Relaxed point defects in Li5TaO5 (C2/m)

Each is one defect in a periodic cell, named by the atoms that it adds and removes. Nearby atoms may have rearranged, and its site needn't be the most stable one. Unless it was free, the lattice is the bulk crystal's, which may come from another functional.

O in place of one Ta atom (Li40O41Ta7, charge -7), loosely relaxed in r2SCAN:
88
Lattice="9.7086 0 0.0067 1.8551 7.9852 -5.4887 -1.8551 7.9852 5.4887" pbc="T T T"
Li 4.198 7.934 -4.716
O 9.267 7.937 -4.585
Li 2.447 9.535 -3.911
O 7.522 5.859 -3.655
O 2.798 7.804 -3.663
O 7.498 10.107 -3.603
Li 2.84 6.049 -3.46
Li 7.998 8.036 -3.373
Li 10.607 7.855 -3.034
O 10.585 5.908 -2.886
Ta 5.78 5.981 -2.752
O 5.848 7.956 -2.758
Ta 0.971 11.907 -2.759
Ta 10.611 4.054 -2.739
Ta 5.734 9.934 -2.75
O 0.948 10.037 -2.685
O 5.683 11.96 -2.677
Li 8.737 6.133 -2.078
Li 8.77 9.794 -2.087
Li 3.602 3.923 -1.974
Li 3.416 7.987 -2.02
Li 3.651 11.927 -1.997
O 8.874 4.075 -1.833
O 4.061 5.854 -1.798
O 4.035 10 -1.769
O 8.918 11.997 -1.753
O 8.832 7.96 -1.674
O 6.721 2.074 -1.012
O 1.89 4.056 -1.032
O 6.616 5.955 -0.954
Li 2.281 9.796 -0.991
O 6.623 9.955 -0.951
O 1.887 12.028 -0.973
O 6.728 13.851 -1.004
Li 2.334 13.995 -0.866
Li 7.294 3.994 -0.789
Li 2.378 6.081 -0.847
O 2.076 7.923 -0.793
Li 7.283 7.988 -0.788
Li 7.253 11.881 -0.834
Li 1.701 1.927 -0.65
Li 0.315 7.946 -0.289
O 9.676 2.066 0.004
Li -0.004 3.813 0.013
Li 4.833 5.943 -0.012
Li 4.81 9.95 -0.019
Li 0.01 11.964 0.001
Li 4.93 14.025 0.042
Li 4.962 1.938 0.05
Li 7.966 1.712 0.733
Li 2.419 3.924 0.828
Li 7.342 6.029 0.848
Li 2.485 11.958 0.836
Li 2.526 8.022 0.92
Li 7.365 9.919 0.874
O 3.102 13.925 0.948
Li 7.4 14.106 0.911
O 3.081 2.001 0.959
O 3.042 5.899 1.018
O 7.75 7.949 1.044
O 2.993 10.019 1.012
O 7.857 11.852 0.965
O 7.833 4.153 1.05
O 5.654 9.967 1.737
O 0.831 4.192 1.841
O 5.66 5.935 1.8
O 0.795 7.969 1.758
O 0.824 11.926 1.768
Li 6.149 3.957 2.005
Li 1.169 6.057 1.986
Li 6.039 8 1.975
Li 1.129 9.95 2.016
Li 6.077 11.931 1.993
O 3.967 7.961 2.722
O -0.912 9.948 2.721
O 3.938 11.957 2.717
Ta 3.933 5.936 2.765
O -0.944 6.012 2.847
Ta 8.734 7.973 2.804
Ta 3.964 9.992 2.755
Li 6.733 5.977 3.54
Li 1.769 8.037 3.498
O 6.967 7.919 3.589
O 2.209 6.055 3.715
O 2.232 9.948 3.684
Li 6.942 9.924 3.943
O 0.14 7.955 4.401
Li 5.426 7.96 4.65

O in place of one Ta atom (Li40O41Ta7, charge -6, atomic moments summing to 0.9 μB), loosely relaxed in r2SCAN:
88
Lattice="9.7086 0 0.0067 1.8551 7.9852 -5.4887 -1.8551 7.9852 5.4887" pbc="T T T"
Li 4.234 7.971 -4.744
O 9.292 7.928 -4.577
O 7.51 5.841 -3.653
O 2.726 7.939 -3.739
Li 2.646 9.785 -3.723
O 7.501 10.084 -3.611
Li 2.822 6.097 -3.504
Li 7.999 8.032 -3.385
Li 10.556 7.919 -2.941
O 10.611 5.913 -2.849
Ta 5.773 5.98 -2.75
Ta 5.751 9.943 -2.75
Ta 10.627 4.053 -2.733
O 5.82 7.961 -2.742
O 0.927 10.044 -2.686
Ta 0.95 11.911 -2.733
O 5.684 11.961 -2.72
Li 8.73 6.128 -2.061
Li 8.751 9.796 -2.073
Li 3.623 3.941 -1.984
Li 3.446 8.029 -2.028
Li 3.656 11.936 -1.995
O 8.902 4.005 -1.781
O 4.018 5.928 -1.838
O 4.011 9.994 -1.801
O 8.904 12.008 -1.75
O 8.819 7.958 -1.682
O 6.733 2.066 -1.024
O 1.893 4.013 -1.012
O 6.604 5.937 -0.955
Li 2.274 9.816 -0.957
O 6.61 9.977 -0.954
O 1.879 12.031 -0.963
O 6.717 13.855 -1.014
Li 2.339 6.085 -0.883
O 2.049 7.936 -0.859
Li 2.352 13.991 -0.869
Li 7.278 3.989 -0.789
Li 7.268 7.99 -0.794
Li 7.244 11.901 -0.822
Li 1.864 1.915 -0.696
Li 0.29 7.952 -0.282
Li 4.964 1.924 0.042
Li 0.025 3.771 0.045
Li 4.811 5.964 -0.025
Li 4.79 9.956 -0.025
Li -0.001 11.959 0.011
Li 4.925 14.019 0.031
O 0.057 1.926 0.061
Li 7.947 1.705 0.82
Li 2.466 3.943 0.841
Li 7.356 6.01 0.849
Li 2.514 7.999 0.874
Li 7.347 9.926 0.871
Li 2.486 11.964 0.851
Li 7.397 14.099 0.918
O 3.069 1.975 0.963
O 7.859 4.089 1.034
O 3.026 5.916 1.001
O 7.748 7.957 1.034
O 2.989 10.006 1.005
O 7.854 11.863 0.985
O 3.06 13.971 0.957
O 0.796 7.958 1.735
O 5.637 9.972 1.738
O 0.833 4.106 1.836
O 5.66 5.931 1.787
O 0.821 11.931 1.773
Li 6.142 3.947 1.989
Li 1.157 6.02 1.966
Li 6.044 8 1.976
Li 1.136 9.942 2.005
Li 6.089 11.914 2.015
O 3.952 7.96 2.72
O -0.904 9.941 2.743
O 3.875 11.956 2.722
Ta 3.933 5.947 2.751
O -0.936 5.995 2.783
Ta 8.741 7.963 2.782
Ta 3.95 9.981 2.754
Li 6.714 5.981 3.533
Li 1.785 8.008 3.471
O 6.982 7.916 3.596
O 2.204 6.019 3.703
O 2.217 9.939 3.691
Li 6.935 9.878 3.944
O 0.145 7.929 4.384
Li 5.423 7.945 4.657

Hf in place of one Ta atom (HfLi40O40Ta7, charge +1), loosely relaxed in r2SCAN:
88
Lattice="9.7086 0 0.0067 1.8551 7.9852 -5.4887 -1.8551 7.9852 5.4887" pbc="T T T"
Li 4.315 7.959 -4.677
O 9.631 7.921 -4.585
O 7.503 5.925 -3.693
O 2.669 7.992 -3.665
O 7.537 9.955 -3.683
Li 3.048 6.008 -3.457
Li 7.809 7.925 -3.485
Li 3.089 9.919 -3.483
Hf 10.508 7.85 -2.858
Ta 0.965 3.996 -2.695
Ta 5.787 5.961 -2.722
Ta 5.81 9.967 -2.738
O 5.834 7.965 -2.638
O 0.87 9.936 -2.486
O 1.122 5.948 -2.399
Li 3.868 7.993 -2.115
Li 3.709 3.901 -1.989
Li 3.723 12.01 -2.032
Li 8.471 5.938 -1.884
Li 8.532 9.94 -1.937
O 4.038 6.024 -1.768
O 8.769 7.848 -1.823
O 4.083 9.96 -1.768
O 8.935 12.03 -1.763
O 8.925 3.96 -1.746
O 1.184 9.233 -1.178
O 6.712 1.977 -1.011
O 1.922 3.827 -0.958
O 6.699 5.871 -0.965
O 6.75 10.058 -0.99
O 1.917 12.073 -0.991
O 6.677 13.932 -1.039
Li 7.133 7.956 -0.892
Li 2.399 1.932 -0.836
Li 7.255 3.927 -0.774
Li 2.409 5.696 -0.849
Li 7.273 11.988 -0.806
Li 2.408 13.998 -0.822
Li 2.575 10.29 -0.731
Li 9.467 8.166 -0.055
Li 4.836 1.932 0
Li 0.033 3.848 0.039
Li 4.873 5.96 -0.011
Li 4.944 9.99 0.009
Li 0.035 11.983 0.031
Li 4.822 13.96 -0.015
Li 7.274 1.907 0.78
Li 7.35 6.041 0.848
Li 7.245 13.951 0.753
Li 2.526 3.878 0.892
O 2.96 6.039 0.938
Li 7.363 10.003 0.864
Li 2.526 12.052 0.919
O 3.028 1.892 1.005
O 7.781 8.013 0.972
O 3.036 9.949 0.992
O 3.003 14.01 1.014
O 7.913 3.753 1.073
Li 2.618 8.005 1.061
O 7.893 12.084 1.051
O 0.788 7.995 1.676
O 0.825 3.911 1.819
O 5.672 5.936 1.775
O 5.692 10.024 1.807
O 0.836 11.969 1.812
Li 1.183 6.005 1.892
Li 1.209 9.973 1.897
Li 6.095 3.945 1.977
Li 6.023 7.988 1.96
Li 6.102 11.98 1.997
O 3.852 3.975 2.635
O 8.775 6.002 2.583
Ta 3.921 5.967 2.7
O 3.973 7.964 2.679
Ta 8.77 8.032 2.693
Ta 3.944 9.97 2.741
O 8.764 9.979 2.688
O 3.82 11.957 2.732
Ta -0.892 4.109 2.779
Li 6.623 5.989 3.509
Li 1.775 7.965 3.495
Li 6.671 9.973 3.516
O 2.181 6.011 3.646
O 7.049 7.955 3.66
O 2.198 9.9 3.676
O -0.014 7.944 4.433
Li 5.337 7.959 4.569
Li -1.829 7.954 5.447

Hf in place of one Ta atom (HfLi40O40Ta7, charge +3), loosely relaxed in r2SCAN:
88
Lattice="9.7086 0 0.0067 1.8551 7.9852 -5.4887 -1.8551 7.9852 5.4887" pbc="T T T"
Li 4.601 7.997 -4.714
O 9.563 7.901 -4.531
O 2 9.175 -3.862
O 7.488 5.943 -3.693
O 7.552 9.944 -3.664
Li 3.326 10.334 -3.571
Li 3.071 5.704 -3.534
Li 7.809 7.934 -3.521
O 1.207 5.957 -2.988
O 1.057 9.926 -3.004
Ta 5.738 5.944 -2.76
O 5.737 7.963 -2.825
Hf 10.473 7.846 -2.657
Ta 5.821 9.955 -2.737
O 5.791 11.949 -2.722
Li 3.677 3.91 -1.969
Li 8.347 5.944 -1.904
Li 8.428 9.901 -1.901
Li 3.698 12.015 -1.924
O 8.931 4.08 -1.812
O 4.013 5.994 -1.82
Li 3.748 7.992 -1.776
O 4.062 9.966 -1.813
O 8.987 11.76 -1.813
O 8.797 7.916 -1.712
O 6.724 2.049 -0.986
O 1.872 4.02 -1.015
O 6.633 5.976 -0.992
O 1.917 7.977 -1.032
O 6.697 9.926 -0.977
O 1.896 11.883 -1.032
O 6.749 13.891 -0.992
Li 2.385 5.987 -0.853
Li 2.341 2.014 -0.834
Li 7.236 3.982 -0.819
Li 7.151 7.942 -0.769
Li 2.407 9.944 -0.842
Li 7.261 11.918 -0.84
Li 2.33 13.982 -0.834
Li 9.505 0.157 -0.051
Li 4.884 2.026 0.004
Li 0.039 4.013 -0.018
Li 4.856 5.95 0.012
Li 4.869 9.976 0.021
Li 0.052 11.835 -0.017
Li 4.889 13.925 -0.011
Li 9.623 7.955 0.095
Li 7.357 1.947 0.838
Li 2.559 4.084 0.789
Li 7.317 5.994 0.845
Li 2.473 7.96 0.833
Li 2.529 11.876 0.835
Li 7.359 13.932 0.823
Li 7.345 9.96 0.867
O 3.058 2.035 0.98
O 7.892 4.033 1.002
O 3.032 6.004 1.001
O 3.027 9.893 0.996
O 7.863 11.914 0.99
O 2.907 13.977 0.997
O 7.842 7.958 1.054
O 0.856 4.106 1.793
O 5.687 5.946 1.823
O 0.781 7.955 1.843
O 5.673 9.99 1.811
O 0.847 11.815 1.777
Li 6.066 11.964 1.947
Li 6.098 3.946 1.973
Li 1.258 6.03 1.975
Li 6.032 7.973 1.999
Li 1.224 9.917 1.972
Ta -0.881 4.126 2.713
Ta -0.898 11.974 2.706
O 3.851 11.957 2.698
Ta 3.956 5.961 2.752
O 4.002 7.962 2.82
Ta 8.753 8.036 2.822
Ta 3.943 9.955 2.754
O 8.749 9.985 2.817
O 8.728 6.006 2.898
Li 1.819 7.969 3.546
Li 6.663 10.015 3.523
Li 6.674 6.017 3.553
O 2.21 6.001 3.716
O 6.986 8.002 3.699
O 2.199 9.925 3.709
O -0.067 8.006 4.594
Li 5.278 7.967 4.604

Hf in place of one Ta atom (HfLi40O40Ta7, atomic moments summing to 0.9 μB), loosely relaxed in r2SCAN:
88
Lattice="9.7086 0 0.0067 1.8551 7.9852 -5.4887 -1.8551 7.9852 5.4887" pbc="T T T"
Li 4.366 7.981 -4.672
O 9.669 7.973 -4.552
O 2.708 7.988 -3.75
O 7.524 5.979 -3.692
O 7.527 9.983 -3.693
Li 3.032 5.993 -3.527
Li 7.906 7.98 -3.499
Li 3.042 9.972 -3.536
O 10.616 10.027 -2.756
O 0.942 5.948 -2.744
Ta 5.781 5.991 -2.747
O 5.785 7.982 -2.748
Hf 10.637 7.993 -2.747
Ta 5.785 9.974 -2.747
Li 3.66 3.988 -1.985
Li 8.527 5.993 -1.962
Li 3.657 7.986 -1.997
Li 8.534 9.973 -1.968
Li 3.656 11.975 -1.987
O 8.895 3.978 -1.787
O 4.039 5.985 -1.803
O 4.04 9.982 -1.802
O 8.891 11.997 -1.787
O 8.86 7.979 -1.746
O 6.715 2 -0.995
O 1.867 3.97 -0.999
O 6.701 5.984 -0.995
O 6.705 9.985 -0.994
O 1.865 11.99 -1.002
O 6.708 13.963 -0.999
Li 2.36 1.991 -0.852
Li 2.352 5.992 -0.855
O 1.891 7.991 -0.945
Li 2.355 9.978 -0.85
Li 2.355 13.972 -0.855
Li 7.221 3.994 -0.84
Li 7.2 7.983 -0.824
Li 7.221 11.973 -0.838
Li 4.862 1.996 0.001
Li 9.708 3.993 0.001
Li 4.85 5.984 -0.007
Li 0.01 7.987 -0.003
Li 4.854 9.983 -0.006
Li 9.71 11.977 0
Li 4.856 13.967 0
Li 2.493 3.99 0.836
Li 7.351 5.989 0.846
Li 2.489 11.978 0.834
Li 7.352 13.974 0.843
Li 7.365 1.993 0.856
Li 2.501 7.98 0.876
Li 7.354 9.978 0.851
O 3.008 1.995 0.989
O 7.844 4.018 0.992
O 2.996 5.983 0.991
O 7.836 7.982 1.004
O 3 9.982 0.991
O 7.846 11.961 0.996
O 3.005 13.967 0.989
O 0.818 4.003 1.781
O 5.663 5.991 1.79
O 0.817 7.986 1.79
O 5.666 9.977 1.792
O 0.817 11.955 1.783
Li 6.053 3.995 1.977
Li 1.177 5.987 1.973
Li 6.046 7.982 1.974
Li 1.184 9.978 1.971
Li 6.055 11.976 1.98
O 3.923 3.99 2.737
Ta 8.78 3.988 2.743
O -0.92 6 2.739
Ta 3.925 5.983 2.741
O 3.931 7.982 2.743
Ta 8.781 7.985 2.745
Ta 3.93 9.98 2.743
O 8.775 9.971 2.745
Ta -0.925 11.977 2.74
O 3.923 11.973 2.744
Li 6.671 5.986 3.512
Li 1.805 7.984 3.512
Li 6.677 9.979 3.511
O 2.187 5.992 3.691
O 7.037 7.981 3.693
O 2.192 9.972 3.693
O 0.016 7.985 4.479
Li 5.35 7.981 4.606
Li 7.844 7.983 5.486

Hf in place of one Ta atom (HfLi40O40Ta7, charge +2, atomic moments summing to 0.9 μB), loosely relaxed in r2SCAN:
88
Lattice="9.7086 0 0.0067 1.8551 7.9852 -5.4887 -1.8551 7.9852 5.4887" pbc="T T T"
Li 4.367 7.958 -4.701
O 9.644 7.905 -4.594
O 2.713 7.98 -3.687
O 7.541 9.95 -3.671
O 7.557 5.986 -3.647
Li 3.093 5.971 -3.463
Li 7.79 7.969 -3.53
Li 3.132 9.933 -3.517
Hf 10.591 7.842 -2.933
Ta 0.97 3.988 -2.699
Ta 5.815 5.958 -2.707
Ta 5.812 9.979 -2.734
O 5.859 7.968 -2.623
O 0.886 9.923 -2.527
O 1.103 5.965 -2.391
Li 3.927 7.977 -2.118
Li 3.72 3.901 -1.986
Li 3.707 11.998 -2.022
Li 8.511 5.877 -1.85
Li 8.496 10.024 -1.919
O 4.06 6.025 -1.773
O 8.799 7.884 -1.769
O 4.055 9.923 -1.78
O 8.928 12.012 -1.766
O 8.932 3.955 -1.748
O 0.93 9.251 -1.223
O 6.708 1.967 -1.012
O 1.924 3.833 -0.963
O 6.741 5.892 -0.959
O 6.736 10.062 -0.984
O 1.9 12.054 -0.996
O 6.662 13.934 -1.036
Li 2.41 1.944 -0.831
Li 7.257 3.924 -0.776
Li 2.416 5.697 -0.849
Li 7.077 7.992 -0.847
Li 2.514 10.253 -0.75
Li 7.258 11.994 -0.797
Li 2.421 13.987 -0.817
Li 4.836 1.945 -0.004
Li 0.034 3.837 0.035
Li 4.868 5.962 0.002
Li 4.913 9.99 0.009
Li 0.032 11.988 0.033
Li 4.84 13.972 -0.026
Li 9.435 8.083 0.063
Li 7.247 13.937 0.742
Li 7.269 1.93 0.772
Li 2.53 3.89 0.89
O 2.958 6.028 0.94
Li 7.346 6.026 0.867
Li 7.356 10.015 0.87
Li 2.54 12.035 0.908
O 3.035 1.888 1.008
O 7.771 8.009 0.981
O 3.016 9.949 0.981
O 3.052 14.01 1.013
O 7.904 3.767 1.068
Li 2.622 7.995 1.081
O 7.895 12.092 1.057
O 0.781 7.995 1.679
O 0.813 3.884 1.82
O 5.663 5.93 1.782
O 5.683 10.011 1.803
O 0.84 11.988 1.817
Li 1.185 6.009 1.891
Li 1.211 9.982 1.904
Li 6.087 3.95 1.967
Li 6.015 7.979 1.957
Li 6.1 11.976 2.001
O 3.837 3.97 2.648
O 8.776 6.006 2.579
Ta 3.91 5.962 2.7
O 3.957 7.966 2.676
Ta 8.763 8.033 2.705
Ta 3.943 9.968 2.74
O 8.763 9.982 2.681
O 3.865 11.965 2.723
Ta -0.909 4.135 2.767
Li 6.601 5.986 3.515
Li 1.782 7.97 3.495
Li 6.661 9.973 3.515
O 2.171 6.006 3.642
O 7.047 7.953 3.662
O 2.197 9.917 3.67
O -0.01 7.946 4.433
Li 5.326 7.953 4.556
Li -1.788 7.951 5.395

Hf in place of one Ta atom (HfLi80O80Ta15, charge -1), relaxed in r2SCAN:
176
Lattice="5.9983 0 10.9842 9.7086 7.9852 0.0067 -9.7086 7.9852 -0.0067" pbc="T T T"
Li -0.008 4.002 0.009
Li -4.854 5.988 0.001
Li 4.86 5.988 0.007
Li 0.001 7.986 0.004
Li 9.667 7.983 0.037
Li -4.853 9.985 0.001
Li 4.865 9.982 0.009
Li -0.006 11.971 0.01
Li 7.355 6.018 0.848
Li -7.22 7.985 0.829
Li 2.493 3.997 0.85
Li -2.358 5.994 0.85
Li 2.497 7.985 0.851
O 7.806 7.976 0.943
Li -2.354 9.98 0.853
Li 7.367 9.953 0.863
Li 2.493 11.974 0.851
O -1.861 4.028 0.988
O -6.697 5.978 0.981
O 2.999 5.991 0.996
O -1.862 7.985 0.99
O -6.695 9.995 0.981
O 3.001 9.98 0.997
O -1.858 11.958 0.991
O 0.816 4.014 1.787
O -4.042 5.993 1.789
O 5.665 5.975 1.799
O 0.817 7.985 1.789
O 10.571 7.989 1.758
O -4.04 9.981 1.79
O 5.667 9.995 1.8
O 0.818 11.952 1.787
Li 1.178 1.974 1.963
Li -3.657 3.997 1.976
Li 1.186 5.991 1.98
Li -3.666 7.986 1.976
Li 6.081 7.983 1.988
Li 1.188 9.978 1.98
Li -3.653 11.978 1.977
Li 1.172 13.997 1.97
Ta 3.921 1.997 2.745
O -0.943 2.051 2.731
Ta -0.93 3.983 2.742
O 3.925 3.993 2.747
O -0.927 6.003 2.744
Ta 3.931 5.989 2.749
O -5.773 7.986 2.739
Ta -0.928 7.985 2.743
O 3.919 7.985 2.747
O -0.93 9.967 2.741
Ta 3.933 9.981 2.748
Ta -0.925 11.985 2.745
O 3.925 11.978 2.747
Ta 3.92 13.975 2.744
Hf 8.78 7.988 2.75
O -0.91 13.92 2.756
Li 1.797 3.994 3.509
Li -3.045 5.992 3.507
Li 6.672 6.011 3.531
Li 1.809 7.985 3.51
Li 11.479 7.989 3.512
Li -3.042 9.98 3.507
Li 6.679 9.959 3.524
Li 1.8 11.974 3.51
O 2.187 2.01 3.693
O -2.674 4.018 3.699
O 2.184 5.991 3.696
O -2.674 7.985 3.697
O 6.989 7.982 3.741
O 2.186 9.977 3.697
O -2.671 11.958 3.699
O 2.186 13.962 3.693
O 4.853 1.995 4.497
O 0.002 4.014 4.495
O 4.839 5.976 4.505
O 0.005 7.985 4.496
O 4.841 9.993 4.505
O 0.005 11.941 4.499
O 4.851 13.976 4.497
Li 0.497 1.968 4.643
Li 5.36 3.988 4.643
Li 0.499 5.991 4.634
Li -4.354 7.985 4.635
O 9.755 7.994 4.557
Li 0.501 9.976 4.636
Li 5.359 11.982 4.642
Li 0.484 14.003 4.629
Li 5.363 7.986 4.657
Li 2.992 1.998 5.485
Li -1.85 4 5.476
Li 2.997 5.986 5.485
Li -1.857 7.985 5.481
Li 7.897 7.988 5.462
Li 2.998 9.983 5.486
Li -1.849 11.968 5.478
Li 2.987 13.974 5.484
Li 5.492 1.994 6.331
Li 0.636 3.997 6.322
Li 5.49 5.991 6.334
Li 0.638 7.984 6.326
Li 10.351 7.986 6.339
Li 5.491 9.981 6.334
Li 0.638 11.974 6.323
Li 5.49 13.977 6.33
O 1.142 2.02 6.493
O 5.991 3.992 6.492
O 1.141 5.993 6.486
O -3.712 7.985 6.478
O 5.968 7.986 6.514
O 1.142 9.974 6.487
O 5.991 11.979 6.492
O 1.138 13.955 6.491
O 3.814 1.996 7.284
O 8.666 3.991 7.287
O 3.813 5.988 7.287
O -1.041 7.985 7.27
O 8.667 7.987 7.304
O 3.813 9.983 7.288
O 8.667 11.98 7.287
O 3.812 13.975 7.282
Li 4.19 3.992 7.47
Li -0.663 5.991 7.459
Li 9.046 5.99 7.465
Li -5.515 7.985 7.454
Li 4.187 7.986 7.479
Li -0.663 9.979 7.459
Li 9.048 9.981 7.467
Li 4.19 11.979 7.468
Ta 2.072 1.999 8.237
O 6.926 1.998 8.237
O 2.072 3.997 8.238
Ta 6.925 3.993 8.239
O -2.782 5.988 8.23
Ta 2.071 5.988 8.236
O 6.925 5.988 8.24
Ta 11.778 5.987 8.24
Ta -2.782 7.985 8.234
O 2.071 7.985 8.236
Ta 6.924 7.986 8.236
O 11.78 7.985 8.242
Ta 2.071 9.983 8.235
O 6.924 9.983 8.241
O 2.069 11.975 8.232
Ta 6.926 11.978 8.238
Li 4.804 1.995 9.012
Li 9.66 3.993 9.008
Li 4.805 5.991 9.011
Li -0.045 7.985 8.992
Li 9.657 7.986 9.016
Li 4.806 9.98 9.011
Li 9.661 11.977 9.009
Li 4.802 13.975 9.01
O 5.184 3.995 9.19
O 0.329 5.988 9.183
O 10.036 5.99 9.193
O -4.526 7.984 9.166
O 5.183 7.986 9.2
O 0.329 9.983 9.183
O 10.038 9.981 9.195
O 5.184 11.977 9.19
O 3.004 2.016 9.98
O 7.859 3.993 9.985
O 3 5.996 9.984
O -1.827 7.985 9.957
O 7.854 7.985 9.992
O 3.001 9.978 9.985
O 7.859 11.977 9.985
O 3 13.951 9.977
Li 3.504 3.997 10.148
Li -1.349 5.99 10.137
Li 8.358 5.992 10.146
Li 3.503 7.986 10.145
Li 13.208 7.985 10.145
Li -1.348 9.98 10.137
Li 8.36 9.979 10.147
Li 3.506 11.975 10.149

W in place of one Ta atom (Li40O40Ta7W, charge -1, atomic moments summing to 1.9 μB), relaxed in r2SCAN:
88
Lattice="9.7086 0 0.0067 1.8551 7.9852 -5.4887 -1.8551 7.9852 5.4887" pbc="T T T"
Li 11.543 7.984 -5.461
Li 4.341 7.984 -4.651
O 9.696 7.983 -4.509
O 7.526 5.983 -3.692
O 2.687 7.983 -3.717
O 7.526 9.983 -3.692
Li 3.023 6.003 -3.515
Li 7.941 7.983 -3.503
Li 3.023 9.964 -3.515
Ta 0.929 4.028 -2.748
Ta 5.782 5.989 -2.745
O 10.636 5.95 -2.741
W 0.929 7.983 -2.749
O 5.783 7.983 -2.745
O 0.928 10.017 -2.747
Ta 5.783 9.978 -2.745
Ta 0.929 11.94 -2.748
Li 3.652 3.989 -1.983
Li 8.543 6.003 -1.974
Li 3.624 7.984 -1.986
Li 8.543 9.964 -1.974
Li 3.652 11.979 -1.983
O 8.886 3.977 -1.781
O 4.04 5.985 -1.797
O 8.88 7.984 -1.772
O 4.04 9.983 -1.797
O 8.886 11.992 -1.781
O 6.707 1.998 -0.994
O 1.871 3.975 -0.991
O 6.702 5.988 -0.992
O 1.869 7.984 -0.98
O 6.703 9.98 -0.992
O 1.872 11.993 -0.991
O 6.707 13.97 -0.994
Li 2.348 1.997 -0.855
Li 2.342 5.998 -0.857
Li 2.342 9.97 -0.857
Li 2.348 13.971 -0.855
Li 7.218 3.993 -0.838
Li 7.225 7.984 -0.838
Li 7.218 11.975 -0.838
Li 4.858 1.994 0.002
Li 0.001 3.991 -0.004
Li 4.853 5.988 -0.002
Li 0.023 7.983 -0.028
Li 4.852 9.979 -0.002
Li 0.001 11.976 -0.003
Li 4.858 13.973 0.002
Li 2.492 3.989 0.837
Li 2.49 7.983 0.833
Li 2.492 11.978 0.837
Li 7.368 1.984 0.857
Li 7.362 5.985 0.855
Li 7.362 9.981 0.855
Li 7.368 13.983 0.857
O 3.008 1.995 0.992
O 7.839 4.008 0.991
O 3.004 5.983 0.994
O 7.842 7.983 1
O 3.004 9.983 0.994
O 7.839 11.958 0.991
O 3.008 13.972 0.992
O 0.825 4.005 1.781
O 5.668 5.991 1.794
O 0.819 7.983 1.787
O 5.668 9.975 1.794
O 0.825 11.961 1.781
Li 6.058 3.994 1.983
Li 1.173 5.984 1.976
Li 6.053 7.983 1.982
Li 1.173 9.982 1.976
Li 6.058 11.973 1.983
O 3.928 3.991 2.745
O -0.926 5.995 2.742
Ta 3.928 5.986 2.745
Ta -0.927 7.984 2.741
O 3.927 7.983 2.744
O -0.926 9.972 2.74
Ta 3.928 9.981 2.745
O 3.928 11.976 2.744
Li 6.682 5.986 3.513
Li 1.803 7.984 3.507
Li 6.682 9.982 3.513
O 2.187 5.992 3.695
O 7.036 7.985 3.702
O 2.187 9.976 3.695
O 0.014 7.985 4.489
Li 5.365 7.984 4.656

W in place of one Ta atom (Li40O40Ta7W, atomic moments summing to 0.9 μB), loosely relaxed in r2SCAN:
88
Lattice="9.7086 0 0.0067 1.8551 7.9852 -5.4887 -1.8551 7.9852 5.4887" pbc="T T T"
Li 4.363 7.983 -4.65
O 9.735 7.984 -4.434
O 7.528 5.994 -3.69
O 2.682 7.983 -3.721
O 7.527 9.973 -3.69
Li 3.039 5.992 -3.525
Li 7.894 7.984 -3.469
Li 3.04 9.974 -3.525
Ta 0.929 4.011 -2.748
O 0.928 5.985 -2.748
Ta 5.783 5.984 -2.745
W 0.929 7.984 -2.749
O 5.783 7.984 -2.746
Ta 5.783 9.983 -2.745
O 10.636 9.984 -2.741
Ta 0.929 11.959 -2.748
Li 3.665 3.988 -1.988
Li 8.527 5.993 -1.964
Li 3.671 7.983 -2.02
Li 8.526 9.975 -1.964
Li 3.665 11.979 -1.988
O 8.892 3.983 -1.783
O 4.039 5.995 -1.799
O 8.884 7.985 -1.769
O 4.039 9.973 -1.799
O 8.892 11.986 -1.782
O 1.83 7.984 -1.055
O 6.711 1.98 -0.989
O 1.866 3.997 -1.001
O 6.706 5.983 -0.992
O 6.706 9.985 -0.992
O 1.866 11.97 -1.001
O 6.712 13.988 -0.989
Li 2.359 1.999 -0.853
Li 2.363 5.963 -0.858
Li 2.363 10.004 -0.857
Li 2.359 13.968 -0.854
Li 7.214 3.99 -0.842
Li 7.203 7.984 -0.838
Li 7.214 11.978 -0.842
Li 4.853 1.992 0.002
Li 0.001 3.991 -0.004
Li 4.858 5.99 -0.002
Li 9.657 7.983 0.004
Li 4.858 9.977 -0.002
Li 0.001 11.977 -0.004
Li 4.853 13.976 0.001
Li 2.496 3.992 0.842
Li 2.493 7.984 0.841
Li 2.496 11.975 0.842
Li 7.347 2.018 0.857
Li 7.351 5.983 0.853
Li 7.351 9.984 0.853
Li 7.348 13.949 0.857
O 3.005 2 0.992
O 7.845 3.985 1.001
O 2.999 6.002 0.988
O 7.839 7.983 1.005
O 2.999 9.964 0.989
O 7.844 11.981 1.001
O 3.005 13.966 0.991
O 0.818 3.999 1.783
O 5.669 5.987 1.797
O 0.808 7.983 1.77
O 5.669 9.979 1.798
O 0.818 11.967 1.782
Li 6.045 3.994 1.988
Li 1.182 5.984 1.97
Li 6.047 7.983 1.986
Li 1.182 9.983 1.97
Li 6.046 11.973 1.988
O 3.928 3.994 2.745
O -0.926 5.986 2.741
Ta 3.928 5.989 2.744
Ta -0.927 7.981 2.742
O 3.928 7.984 2.744
O -0.926 9.979 2.741
Ta 3.928 9.978 2.745
O 3.928 11.972 2.744
Li 6.673 5.984 3.518
Li 1.809 7.984 3.502
Li 6.673 9.983 3.519
O 2.187 5.988 3.691
O 7.047 7.984 3.718
O 2.187 9.98 3.691
O 0.017 7.984 4.483
Li 5.362 7.984 4.647
Li -1.801 7.983 5.485
